Relaxed structures from a DFT study of an O vacancy near the interface of amorphous HfO2 on amorphous InGaZn4O7

They can include metastable forms and reference structures, such as a clean host or a free molecule. Learned potentials proposed many of the starting structures, and made any amorphous part.

A periodic cell (Ga11Hf40In11O156Zn44), relaxed in r2SCAN:
262
Lattice="11 0 0 0 11 0 0 0 26.5684" pbc="T T T"
O 4.401 8.617 0.121
O 2.958 6.47 0.648
O 10.953 7.117 0.56
In 1.454 2.525 0.847
O 6.783 8.965 0.893
O 9.71 9.493 0.878
Zn 0.133 10.794 1.042
Zn 7.345 7.105 1.105
O 6.172 5.551 1.308
Zn 5.9 1.793 1.427
Zn 2.852 8.369 1.408
O 1.87 9.979 1.374
O 1.289 4.487 1.474
O 5.175 10.975 1.524
In 7.983 10.51 1.587
O 10.851 1.566 2.03
Zn 4.418 6.006 1.954
Zn 3.317 0.06 2.117
Zn 10.157 7.924 2.179
O 7.789 1.437 2.329
O 2.615 1.857 2.469
Zn 5.539 9.126 2.469
O 5.403 3.243 2.587
O 8.912 4.119 2.657
Zn 6.939 4.362 2.659
Ga 9.295 2.353 2.78
O 8.418 7.245 2.785
O 4.223 7.807 2.838
Zn 1.46 5.176 3.221
O 3.442 5.426 3.602
O 7.04 9.932 3.563
Zn 0.982 1.834 3.723
In 3.722 3.217 3.725
O 0.104 6.5 3.657
O 10.254 9.166 3.903
O 3.95 10.581 3.978
In 9.051 5.697 4.113
Zn 5.758 0.216 4.328
O 1.709 3.527 4.436
O 9.952 1.871 4.518
Zn 8.205 8.681 4.462
O 7.101 4.864 4.59
Ga 3.616 7.071 4.553
O 2.177 8.354 4.556
Zn 10.137 10.932 4.718
Ga 0.394 7.95 4.77
O 5.004 2.047 5.009
O 1.253 0.291 5.098
Ga 2.727 10.03 5.164
Zn 6.367 3.328 5.385
O 8.255 7.176 5.679
O 5.036 7.397 5.666
Zn 1.031 4.673 5.919
O 10.034 4.943 5.865
Zn 6.5 6.149 6.011
Zn 9.544 3.048 6.115
O 8.887 10.367 6.088
O 2.339 6.092 6.276
O 5.97 10.82 6.316
O 0.072 7.933 6.571
Ga 1.164 1.33 6.662
Zn 4.65 1.271 6.734
O 7.735 2.386 6.695
Zn 5.364 8.968 6.743
O 5.327 4.547 6.772
Ga 7.647 0.454 6.906
O 0.445 2.98 6.928
O 3.293 9.488 6.872
In 9.468 6.551 7.328
O 2.845 1.122 7.397
Zn 3.695 5.308 7.448
Zn 10.176 9.555 7.38
Zn 1.99 7.644 7.543
O 0.103 0.27 7.736
O 7.656 5.443 8.003
In 6.503 3.67 8.29
O 6.364 8.293 8.321
O 5.224 2.031 8.463
Ga 2.675 10.442 8.471
O 7.581 0.157 8.689
Zn 0.684 3.891 8.712
O 10.692 5.558 8.745
O 3.546 6.868 8.847
O 9.417 8.35 8.757
O 2.65 4.144 8.857
O 1.514 9.034 8.852
Zn 3.308 2.336 9.211
Zn 4.66 8.358 9.436
Zn 5.809 0.524 9.544
Ga 0.228 0.912 9.48
In 6.766 6.471 9.586
O 4.241 10.26 9.569
O 2.065 0.746 9.828
O 10.802 2.614 9.847
In 7.758 9.38 9.792
O 5.44 4.825 9.996
In 10.995 8.9 10.323
In 3.331 5.476 10.438
O 10.19 10.797 10.423
Ga 10.264 5.869 10.483
O 6.078 8.009 10.842
O 8.408 6.082 10.902
O 4.074 2.153 11.042
Zn 7.663 1.905 11.082
O 0.514 7.069 11.119
O 6.911 0.123 11.163
Zn 5.623 3.369 11.4
O 8.893 8.863 11.507
In 3.366 10.989 11.514
Zn 8.327 4.276 11.725
Zn 10.739 2.618 11.787
O 10.352 4.533 11.768
O 1.646 9.77 11.93
O 2.272 4.602 12.057
O 3.746 6.864 12.078
Zn 2.102 7.931 12.181
Zn 9.359 10.654 12.193
O 9.073 1.618 12.427
Zn 2.724 2.672 12.387
Zn 8.304 7.387 12.569
Ga 5.193 7.939 12.554
O 4.732 9.723 12.57
O 1.016 1.81 12.972
Zn 6.355 10.793 13.005
Zn 0.529 5.469 13.074
O 5.126 4.038 13.182
O 3.775 0.931 13.443
O 6.549 7.022 13.434
Zn 3.453 5.123 13.607
O 8.179 4.144 13.661
Zn 1.043 10.845 13.667
O 6.576 1.653 13.845
O 1.406 7.118 13.784
O 10.194 9.986 13.847
O 9.564 6.674 13.897
Ga 8.301 2.328 14.038
Zn 6.448 5.092 14.043
Zn 10.762 8.144 14.329
O 7.165 9.593 14.303
O 2.937 3.193 14.384
O 10.927 4.279 14.648
Zn 4.063 10.259 14.597
Hf 4.801 2.252 14.691
O 4.518 8.222 14.741
O 2.177 9.711 14.879
Hf 1.116 2.683 14.986
O 9.403 1.557 15.28
Hf 9.282 5.268 15.366
O 3.11 5.752 15.435
Hf 2.584 7.711 15.438
Hf 8.766 10.334 15.371
Hf 6.51 7.864 15.54
O 1.029 0.845 15.597
O 7.272 5.913 15.649
O 4.75 0.705 16.034
O 5.11 3.784 16.047
O 8.481 8.362 16.119
O 0.648 7.925 16.167
O 8.202 3.747 16.263
O 7.525 0.492 16.504
O 10.272 10 16.613
O 1.83 3.316 16.805
Hf 1.329 10.286 16.875
O 5.373 6.588 17.024
O 5.886 9.121 17.02
Hf 3.385 4.639 17.125
O 9.812 6.029 17.159
O 2.905 8.791 17.201
Hf 8.723 2.051 17.303
Hf 6.607 4.734 17.405
Hf 10.104 8.042 17.474
Hf 5.851 0.092 17.656
O 1.973 0.7 18.094
O 10.248 3.509 18.113
Hf 4.473 7.939 18.2
O 10.197 1.02 18.302
O 2.966 6.238 18.309
O 7.252 2.929 18.388
Hf 0.928 2.305 18.516
O 4.886 4.287 18.509
O 0.327 9.402 18.66
O 7.683 5.849 18.774
O 8.742 8.689 18.916
O 7.556 0.381 18.955
O 4.752 9.894 18.974
O 5.098 1.501 19.209
O 2.328 3.805 19.214
Hf 9.57 5.118 19.205
O 0.292 6.854 19.333
Hf 9.384 10.611 19.583
O 5.63 7.424 19.836
Hf 4.194 3.23 20.09
Hf 1.852 5.677 20.084
Hf 7.663 7.68 20.284
Hf 7.224 2.014 20.353
O 8.656 3.665 20.433
Hf 1.076 8.77 20.383
O 0.661 1.994 20.523
O 2.765 7.572 20.615
O 2.406 10.308 20.584
Hf 4.365 10.976 20.563
O 10.965 4.674 20.741
O 9.009 1.141 20.853
O 9 6.42 20.946
O 5.893 3.429 21.121
O 10.893 10.347 21.068
O 3.349 1.67 21.206
O 3.571 4.997 21.197
O 8.359 9.53 21.288
O 6.186 0.508 21.413
Hf 10.055 2.749 21.567
Hf 4.694 7.383 21.675
Hf 1.599 0.714 21.864
O 4.721 9.447 21.896
O 10.965 7.992 22.075
O 6.723 7.981 22.153
O 1.409 5.944 22.32
Hf 10.224 5.899 22.48
O 5.743 5.889 22.648
O 7.822 2.517 22.677
Hf 6.614 10.032 22.705
O 1.727 3.239 22.947
Hf 9.899 9.872 22.861
O 10.843 1.153 22.951
Hf 6.541 4.073 22.985
O 1.641 9.729 23.04
Hf 2.945 4.667 23.139
O 10.303 3.943 23.21
O 8.278 5.484 23.442
O 3.574 7.307 23.371
Hf 1.545 7.713 23.475
O 4.622 3.486 23.64
O 8.29 10.883 23.57
O 2.357 0.993 23.816
O 8.846 8.262 23.784
Hf 7.116 7.076 24.093
O 5.727 0.596 24.233
Hf 0.539 2.464 24.494
O 10.961 6.717 24.488
O 6.07 8.892 24.498
Hf 7.755 1.51 24.651
O 10.776 9.682 24.76
Hf 4.06 1.888 24.859
Zn 9.141 4.143 24.907
O 2.46 5.678 24.851
O 7.186 3.581 24.982
Hf 1.844 10.426 25.05
O 9.543 2.098 25.107
O 5.605 6.112 25.253
O 2.136 8.397 25.306
Hf 3.918 7.156 25.467
O 2.397 2.923 25.59
Hf 9.851 8.097 25.65
O 10.985 4.106 25.747
O 3.675 0.033 25.779
O 8.192 6.992 25.911
Hf 5.571 10.186 26.049
O 0.806 0.897 26.058
O 7.285 0.398 26.324
Zn 5.905 4.4 26.263
O 5.106 2.607 26.387
Hf 1.093 5.649 26.398

A periodic cell (Ga11Hf40In11O156Zn44, charge +1, net moment 1 μB), relaxed in r2SCAN:
262
Lattice="11 0 0 0 11 0 0 0 26.5684" pbc="T T T"
O 4.388 8.62 0.154
O 10.952 7.107 0.541
O 2.959 6.471 0.666
In 1.477 2.494 0.85
O 9.723 9.489 0.845
O 6.789 8.963 0.89
Zn 7.353 7.102 1.107
Zn 0.169 10.766 1.05
O 6.189 5.542 1.302
Zn 5.922 1.789 1.416
O 1.303 4.458 1.481
Zn 2.866 8.354 1.468
O 1.869 9.952 1.499
O 5.184 10.975 1.521
In 8.003 10.506 1.569
O 10.875 1.552 2.013
Zn 4.442 6.001 1.958
Zn 3.34 0.043 2.151
Zn 10.186 7.923 2.162
O 7.816 1.431 2.309
O 2.644 1.843 2.471
Zn 5.561 9.127 2.485
O 5.428 3.235 2.575
O 8.928 4.112 2.655
Zn 6.956 4.362 2.667
Ga 9.321 2.347 2.758
O 8.446 7.248 2.765
O 4.272 7.785 2.87
Zn 1.498 5.164 3.22
O 3.477 5.408 3.609
O 0.141 6.493 3.638
O 7.074 9.941 3.556
Zn 1.009 1.829 3.708
In 3.756 3.202 3.72
O 10.301 9.159 3.868
O 4.019 10.554 3.995
In 9.076 5.699 4.095
Zn 5.816 0.224 4.342
O 1.748 3.511 4.436
Zn 8.242 8.681 4.431
O 10.003 1.858 4.492
O 7.12 4.878 4.597
Ga 3.668 7.038 4.585
O 2.228 8.327 4.565
Ga 0.437 7.946 4.742
Zn 10.185 10.92 4.675
O 5.049 2.033 5.002
O 1.3 0.268 5.078
Ga 2.774 10.006 5.158
Zn 6.391 3.34 5.393
O 8.315 7.191 5.646
O 5.082 7.348 5.721
O 10.079 4.943 5.837
Zn 1.074 4.682 5.901
Zn 9.602 3.052 6.064
Zn 6.576 6.124 6.081
O 8.941 10.355 6.056
O 2.402 6.075 6.282
O 6.041 10.816 6.355
O 0.123 7.939 6.549
Ga 1.212 1.327 6.618
O 7.803 2.376 6.625
Zn 4.698 1.273 6.729
Zn 5.413 8.959 6.729
O 5.393 4.463 6.85
Ga 7.732 0.473 6.86
O 0.499 2.976 6.905
O 3.346 9.47 6.87
In 9.513 6.568 7.289
Zn 10.24 9.567 7.342
O 2.881 1.105 7.38
Zn 3.767 5.283 7.432
Zn 2.01 7.634 7.539
O 0.126 0.304 7.708
O 7.665 5.532 7.925
In 6.662 3.591 8.321
O 6.404 8.324 8.352
Ga 2.711 10.435 8.44
O 5.244 1.989 8.475
O 10.822 5.589 8.645
O 7.766 0.242 8.682
Zn 0.717 3.875 8.667
O 9.462 8.403 8.744
O 3.592 6.858 8.833
O 1.509 9.073 8.821
O 2.677 4.133 8.885
Zn 3.357 2.333 9.183
Ga 0.297 0.966 9.428
Zn 4.706 8.333 9.437
Zn 5.786 0.513 9.552
In 6.838 6.402 9.63
O 4.234 10.223 9.587
O 2.089 0.768 9.815
O 10.704 2.636 9.794
In 7.75 9.307 9.774
O 5.503 4.777 10.096
Zn 8.389 1.265 10.29
In 10.981 8.963 10.292
In 3.34 5.511 10.423
Ga 10.404 5.92 10.371
O 10.153 10.929 10.38
O 8.587 6.163 10.749
O 6.1 7.94 10.874
O 6.931 0.01 11.024
O 0.642 7.133 10.997
O 4.063 2.072 11.055
Zn 5.381 3.409 11.462
O 8.969 8.937 11.502
In 3.353 10.953 11.505
Zn 10.66 2.729 11.749
O 10.558 4.67 11.77
O 1.595 9.812 11.929
O 2.392 4.559 12.062
O 3.719 6.885 12.086
O 8.988 1.674 12.179
Zn 2.084 7.969 12.155
Zn 9.487 10.709 12.241
Zn 2.665 2.601 12.398
Zn 8.804 5.313 12.422
Ga 5.172 7.929 12.555
O 4.739 9.727 12.595
Zn 6.37 10.834 12.865
O 0.909 1.871 12.96
Zn 8.14 8.013 12.952
Zn 0.786 5.411 13.08
O 5.132 4.016 13.254
O 3.642 0.91 13.459
O 6.481 7.027 13.521
Zn 3.499 5.114 13.645
O 6.483 1.63 13.744
O 8.144 4.136 13.713
Zn 1.061 10.877 13.696
Ga 8.221 2.287 13.798
O 1.395 7.133 13.761
O 9.38 6.687 13.888
O 10.226 9.961 13.854
O 7.335 9.575 14.043
Zn 6.421 5.08 14.12
Zn 10.747 8.088 14.298
O 2.897 3.184 14.394
O 10.918 4.36 14.65
Zn 4.038 10.247 14.61
Hf 4.747 2.219 14.695
O 4.481 8.243 14.8
O 2.14 9.708 14.917
Hf 1.067 2.713 14.984
O 9.268 1.54 15.127
O 3.091 5.756 15.431
Hf 8.743 10.34 15.35
Hf 9.262 5.261 15.464
Hf 2.534 7.713 15.481
O 0.961 0.871 15.582
O 7.233 5.881 15.72
Hf 6.397 7.784 15.657
O 4.729 0.676 16.023
O 5.071 3.753 16.044
O 0.577 7.843 16.136
O 8.398 8.374 16.104
O 8.206 3.763 16.306
O 7.485 0.448 16.49
O 10.255 9.988 16.567
O 1.773 3.333 16.801
Hf 1.297 10.322 16.893
Hf 3.345 4.62 17.125
O 5.313 6.593 17.054
O 5.837 9.117 17.055
Hf 8.679 2.029 17.248
O 9.767 6.052 17.222
O 2.823 8.792 17.242
Hf 6.568 4.684 17.448
Hf 10.056 8.071 17.469
Hf 5.814 0.08 17.688
O 1.937 0.742 18.077
O 10.208 3.51 18.085
O 10.142 1.017 18.265
O 2.924 6.227 18.28
Hf 4.381 7.927 18.273
O 7.203 2.854 18.353
Hf 0.872 2.333 18.53
O 4.838 4.263 18.51
O 0.269 9.431 18.648
O 7.621 5.788 18.783
O 8.698 8.679 18.906
O 7.503 0.327 18.963
O 4.686 9.892 18.983
O 5.063 1.488 19.221
O 2.289 3.808 19.213
Hf 9.512 5.096 19.228
O 0.312 6.906 19.364
Hf 9.353 10.602 19.581
O 5.621 7.433 19.843
Hf 4.152 3.226 20.114
Hf 1.826 5.68 20.092
Hf 7.181 1.981 20.346
Hf 7.638 7.706 20.317
O 8.617 3.636 20.399
Hf 1.05 8.758 20.366
O 0.606 1.998 20.523
O 2.796 7.592 20.533
O 2.367 10.317 20.547
Hf 4.323 10.972 20.579
O 10.929 4.677 20.734
O 8.971 1.122 20.842
O 8.973 6.419 20.932
O 5.872 3.416 21.112
O 10.864 10.341 21.059
O 3.305 1.67 21.204
O 3.557 5.006 21.185
O 8.337 9.519 21.278
O 6.151 0.506 21.427
Hf 9.994 2.738 21.587
Hf 4.673 7.389 21.685
Hf 1.557 0.702 21.847
O 4.679 9.452 21.915
O 10.94 8.002 22.07
O 6.688 7.996 22.173
O 1.401 5.973 22.293
Hf 10.206 5.905 22.478
O 5.724 5.885 22.641
O 7.832 2.526 22.659
Hf 6.56 10.047 22.747
O 10.821 1.16 22.947
Hf 9.86 9.866 22.851
O 1.724 3.292 22.976
Hf 6.533 4.074 22.973
O 1.66 9.728 23.004
O 10.284 3.95 23.205
Hf 2.956 4.708 23.15
O 8.258 5.493 23.423
O 3.538 7.275 23.359
Hf 1.51 7.725 23.482
O 4.614 3.49 23.632
O 8.264 10.89 23.561
O 2.341 1.012 23.786
O 8.809 8.275 23.788
Hf 7.091 7.072 24.105
O 5.714 0.582 24.224
Hf 0.539 2.474 24.492
O 10.934 6.713 24.465
O 6.02 8.877 24.515
Hf 7.749 1.514 24.66
O 10.789 9.647 24.714
Hf 4.052 1.893 24.853
Zn 9.134 4.15 24.909
O 2.442 5.686 24.869
O 7.181 3.586 24.965
Hf 1.842 10.437 25.005
O 9.537 2.097 25.102
O 5.578 6.11 25.253
O 2.144 8.418 25.296
Hf 3.899 7.173 25.482
O 2.396 2.914 25.597
Hf 9.837 8.091 25.643
O 10.977 4.104 25.743
O 3.657 0.033 25.768
O 8.186 6.974 25.903
O 0.807 0.874 26.045
Hf 5.551 10.184 26.071
O 7.278 0.396 26.316
Zn 5.903 4.399 26.262
O 5.118 2.596 26.369
Hf 1.094 5.626 26.422

A periodic cell (Ga11Hf40In11O156Zn44, charge +2), relaxed in r2SCAN:
262
Lattice="11 0 0 0 11 0 0 0 26.5684" pbc="T T T"
O 4.384 8.658 0.135
O 10.947 7.133 0.529
O 2.95 6.514 0.649
In 1.466 2.53 0.85
O 9.72 9.521 0.827
O 6.792 9.009 0.867
Zn 0.172 10.793 1.043
Zn 7.32 7.141 1.083
O 6.164 5.573 1.291
Zn 5.904 1.845 1.429
Zn 2.839 8.405 1.392
O 5.168 0.028 1.503
O 1.322 4.498 1.491
In 8.007 10.558 1.534
O 1.846 9.984 1.583
Zn 4.408 6.026 1.92
O 10.871 1.59 2.006
Zn 10.164 7.953 2.128
Zn 3.332 0.093 2.154
O 7.806 1.482 2.279
Zn 5.557 9.212 2.438
O 2.628 1.891 2.494
O 8.923 4.16 2.647
Zn 6.961 4.426 2.642
Ga 9.314 2.393 2.722
O 5.444 3.269 2.651
O 8.427 7.273 2.749
O 4.294 7.844 2.803
Zn 1.489 5.215 3.233
O 7.081 9.993 3.539
O 3.468 5.487 3.635
O 0.123 6.537 3.623
Zn 0.991 1.888 3.72
In 3.725 3.254 3.735
O 10.282 9.211 3.835
O 4.032 10.536 3.977
In 9.076 5.733 4.092
Zn 8.203 8.668 4.348
Zn 5.811 0.239 4.358
O 9.983 1.9 4.462
O 1.73 3.577 4.468
Ga 3.774 7.16 4.478
O 7.112 4.928 4.598
Zn 10.165 10.964 4.631
Ga 0.411 8.002 4.697
O 2.237 8.313 4.656
O 5.006 2.026 5.007
O 1.311 0.305 5.078
Ga 2.775 10.042 5.144
Zn 6.304 3.385 5.264
O 8.31 7.237 5.625
O 5.082 7.415 5.728
O 10.065 4.966 5.839
Zn 9.587 3.076 6.021
Zn 1.052 4.683 5.976
Zn 6.552 6.165 6.082
O 8.978 10.482 6.08
O 6.057 10.861 6.372
O 0.05 7.994 6.5
O 7.784 2.442 6.64
O 2.308 6.031 6.578
Ga 1.234 1.304 6.652
Zn 4.692 1.302 6.755
O 5.295 4.437 6.785
Zn 5.432 9.007 6.779
Ga 7.729 0.534 6.883
O 0.436 2.915 6.916
O 3.355 9.551 6.86
In 9.452 6.573 7.291
Zn 10.155 9.594 7.341
O 2.898 1.182 7.448
Zn 1.852 7.71 7.377
Zn 3.762 5.267 7.585
O 0.33 0.14 7.781
O 7.563 5.584 7.868
In 6.653 3.586 8.145
O 6.423 8.406 8.387
O 5.297 1.973 8.511
Ga 2.726 10.424 8.456
O 10.695 5.501 8.638
O 7.826 0.306 8.697
Zn 0.631 3.808 8.673
O 9.54 8.382 8.762
O 1.73 8.885 8.906
O 2.567 4.141 9.017
Zn 3.385 2.357 9.226
O 4.282 6.443 9.21
Zn 5.863 0.423 9.498
Ga 0.341 0.907 9.475
Zn 4.77 8.331 9.525
O 4.266 10.199 9.596
In 6.675 6.239 9.68
O 10.636 2.542 9.802
O 2.122 0.708 9.856
In 7.809 9.154 9.854
O 6.465 4.174 10.159
Zn 8.507 1.071 10.342
In 0.108 8.87 10.298
Ga 10.341 5.875 10.368
O 10.223 10.826 10.4
In 2.766 5.714 10.501
O 8.562 6.245 10.735
O 0.868 6.92 10.847
O 6.171 7.861 10.943
O 6.977 10.874 11.003
O 4.031 2.083 11.09
Zn 5.437 3.33 11.475
O 9.115 8.83 11.536
In 3.371 10.941 11.516
Zn 10.636 2.708 11.773
O 10.461 4.639 11.769
O 1.575 9.77 11.904
O 8.991 1.599 12.181
O 2.243 4.546 12.154
O 3.674 6.86 12.175
Zn 2.118 8.025 12.344
Zn 9.559 10.62 12.276
Zn 2.642 2.606 12.406
Zn 8.661 5.259 12.353
Ga 5.168 7.881 12.597
O 4.733 9.68 12.578
Zn 6.367 10.79 12.843
O 0.894 1.835 12.955
Zn 8.143 7.95 12.956
O 5.075 4.012 13.219
Zn 0.654 5.374 13.157
O 3.609 0.852 13.467
Zn 3.471 5.129 13.618
O 6.469 6.982 13.565
O 6.444 1.609 13.673
O 8.092 4.096 13.695
Zn 1.066 10.868 13.722
Ga 8.195 2.245 13.787
O 1.321 7.098 13.801
O 9.378 6.622 13.884
O 10.251 9.932 13.908
O 7.375 9.556 13.986
Zn 6.362 5.014 14.173
O 2.885 3.138 14.405
Zn 10.69 8.057 14.365
Zn 4.026 10.217 14.635
Hf 4.724 2.195 14.682
O 10.866 4.291 14.67
O 4.463 8.223 14.809
O 2.125 9.657 14.906
Hf 1.053 2.675 14.989
O 9.24 1.502 15.116
O 3.066 5.731 15.415
Hf 8.722 10.315 15.354
Hf 9.221 5.221 15.468
Hf 2.51 7.683 15.53
O 0.946 0.835 15.585
O 7.207 5.846 15.741
Hf 6.368 7.745 15.686
O 4.707 0.665 16.02
O 5.074 3.742 16.013
O 8.373 8.343 16.097
O 0.567 7.842 16.182
O 8.17 3.717 16.296
O 7.445 0.432 16.468
O 10.216 9.967 16.595
O 1.751 3.311 16.798
Hf 1.267 10.3 16.909
Hf 3.324 4.598 17.104
O 5.28 6.581 17.068
O 5.814 9.104 17.061
O 9.747 6.031 17.211
Hf 8.642 1.995 17.259
O 2.81 8.801 17.255
Hf 6.551 4.666 17.461
Hf 10.029 8.048 17.492
Hf 5.791 0.068 17.686
O 1.911 0.728 18.08
O 10.181 3.498 18.089
O 2.88 6.217 18.229
O 10.133 1.009 18.257
Hf 4.35 7.919 18.299
O 7.191 2.865 18.37
Hf 0.85 2.327 18.527
O 4.81 4.247 18.491
O 0.245 9.43 18.664
O 7.607 5.787 18.781
O 7.508 0.358 18.933
O 8.668 8.69 18.903
O 4.679 9.885 18.994
O 5.046 1.486 19.215
O 2.269 3.809 19.204
Hf 9.496 5.087 19.223
O 0.288 6.91 19.351
Hf 9.345 10.604 19.577
O 5.617 7.424 19.842
Hf 4.132 3.228 20.11
Hf 1.813 5.684 20.064
Hf 7.625 7.706 20.314
Hf 7.17 1.99 20.35
O 8.601 3.647 20.41
Hf 1.046 8.765 20.368
O 0.592 2.006 20.523
O 2.816 7.603 20.457
O 2.357 10.324 20.54
Hf 4.311 10.981 20.576
O 10.92 4.683 20.731
O 8.961 1.128 20.839
O 8.966 6.425 20.925
O 5.853 3.426 21.106
O 10.857 10.355 21.056
O 3.29 1.679 21.2
O 3.539 5.019 21.165
O 8.322 9.53 21.274
O 6.142 0.513 21.42
Hf 9.982 2.744 21.587
Hf 4.661 7.406 21.675
Hf 1.545 0.71 21.839
O 4.671 9.463 21.911
O 10.923 8.023 22.07
O 6.677 8.003 22.167
O 1.395 6.014 22.27
Hf 10.203 5.913 22.461
O 5.694 5.899 22.644
O 7.816 2.537 22.652
Hf 6.554 10.053 22.736
Hf 9.842 9.888 22.839
O 10.813 1.174 22.949
O 1.713 3.335 22.981
Hf 6.518 4.092 22.96
O 1.664 9.747 22.991
Hf 2.951 4.744 23.137
O 10.272 3.965 23.205
O 3.513 7.308 23.342
O 8.241 5.51 23.412
Hf 1.482 7.749 23.492
O 4.6 3.515 23.632
O 8.248 10.909 23.554
O 2.332 1.049 23.775
O 8.785 8.303 23.789
Hf 7.081 7.087 24.097
O 5.693 0.612 24.227
Hf 0.528 2.505 24.487
O 10.913 6.725 24.461
O 5.997 8.896 24.504
Hf 7.743 1.541 24.642
O 10.788 9.654 24.692
Hf 4.037 1.927 24.856
Zn 9.12 4.176 24.906
O 2.428 5.727 24.858
O 7.161 3.606 24.954
Hf 1.83 10.471 24.979
O 9.527 2.125 25.098
O 5.565 6.138 25.25
O 2.134 8.456 25.3
Hf 3.896 7.214 25.455
O 2.378 2.946 25.599
Hf 9.821 8.11 25.629
O 3.635 0.065 25.768
O 10.964 4.125 25.756
O 8.174 6.985 25.898
O 0.801 0.893 26.043
Hf 5.541 10.227 26.044
Zn 5.885 4.428 26.239
O 7.266 0.431 26.298
O 5.084 2.641 26.393
Hf 1.085 5.649 26.416
